Relaxed structures: Ag9In4 with Cu on 4 of 36 Ag sites and Zn on 3 of 16 In sites

The cell and atoms relaxed within their starting symmetry. The learned potential PET-MAD chose the sites of any additives.

The crystal (Ag32Cu4In13Zn3), relaxed in r2SCAN:
52
Lattice="9.7691 0.0013 -0.0269 0.0014 9.7576 0.0002 -0.0269 0.0002 9.7388" pbc="T T T"
Ag 6.349 0.061 -0.009
Ag 9.712 3.442 0.002
In 3.146 2.995 0.336
In 6.864 6.68 0.428
Ag 8.847 8.765 0.987
Ag 1.097 1.017 1.06
Ag 4.915 4.905 1.427
Cu 8.191 1.596 1.524
Ag 1.722 5.126 1.782
Ag 1.761 7.996 1.753
Ag 4.685 7.951 1.765
Ag 5.513 2.024 1.978
Ag 7.705 4.31 1.978
In 9.269 6.674 2.938
In 3.145 0.339 3.033
In 0.268 2.989 3.028
In 6.831 9.379 2.961
Ag 3.232 3.22 3.212
Cu 6.459 6.46 3.279
Ag 9.696 0.116 3.49
In 3.68 6.095 3.7
Zn 5.795 3.99 3.942
Ag 7.673 2.037 4.297
Ag 1.664 7.983 4.592
Ag 4.865 1.524 4.925
Ag 1.396 4.794 4.906
Ag 8.22 4.896 4.884
Ag 5 8.344 4.884
Ag 7.826 7.846 5.212
Ag 1.826 1.895 5.257
Zn 3.819 3.854 5.912
Zn 5.867 5.909 5.858
Ag 9.732 9.752 6.271
Cu 6.396 3.35 6.388
Ag 3.207 6.537 6.509
In 6.834 0.526 6.741
In 9.196 2.927 6.741
In 0.27 6.64 6.706
In 3.102 9.439 6.675
Ag 4.507 1.946 7.798
Ag 7.735 5.273 7.787
Ag 1.829 4.452 7.85
Ag 5.304 7.855 7.863
Ag 1.612 1.657 8.077
Ag 8.093 8.142 8.058
Ag 4.897 4.828 8.228
Ag 1.102 8.676 8.7
Cu 8.815 0.968 8.795
In 6.835 2.919 9.249
In 3.077 6.647 9.401
Ag -0.024 6.225 9.642
Ag 3.544 0.012 9.686
